Relaxed structures: P63/mmc MoS2(0001) on P63/mmc WS2(0001)

1 cell of MoS2(0001) on 1 of WS2(0001), with [1-210] along [11-20]; the film is strained by −0.2% and −0.2% in the plane and +0.7% along its normal. The learned potential PET-MAD placed the film on the substrate, for up to three pairs of terminations. DFT then relaxed up to 6 Å on each side of the interface, with the rest of the substrate held and the rest of the film rigid, and the same atoms of each slab alone.

The interface (4 Mo, 16 S and 4 W atoms), relaxed in r2SCAN+rVV10:
24
Lattice="3.1674 0 0 -1.5837 2.7431 0 0 0 60.48" pbc="T T F"
S 1.585 0.913 7.072
W -0.001 1.827 8.634
S 1.584 0.914 10.196
S 0 1.829 13.249
W 1.584 0.914 14.811
S 0 1.829 16.372
S 1.584 0.914 19.459
W 0 1.829 21.02
S 1.584 0.914 22.582
S -1.552 2.733 25.61
W 0.032 1.819 27.17
S -1.551 2.733 28.73
S 1.642 0.895 31.774
Mo 0.058 1.81 33.328
S 1.642 0.895 34.885
S 0.072 1.812 37.952
Mo 1.656 0.898 39.511
S 0.072 1.812 41.069
S 1.656 0.896 44.196
Mo 0.072 1.811 45.754
S 1.656 0.896 47.312
S 0.069 1.809 50.362
Mo 1.654 0.894 51.92
S 0.07 1.81 53.477

The strained slab of P63/mmc MoS2(0001) alone (4 Mo and 8 S atoms), relaxed in r2SCAN+rVV10:
12
Lattice="3.1674 0 0 -1.5837 2.7431 0 0 0 35.84" pbc="T T F"
S 1.661 0.898 7.077
Mo 0.076 1.812 8.633
S 1.66 0.899 10.19
S 0.08 1.812 13.239
Mo 1.664 0.898 14.797
S 0.08 1.812 16.355
S 1.664 0.896 19.483
Mo 0.08 1.811 21.041
S 1.664 0.896 22.599
S 0.077 1.809 25.649
Mo 1.662 0.894 27.206
S 0.078 1.81 28.763
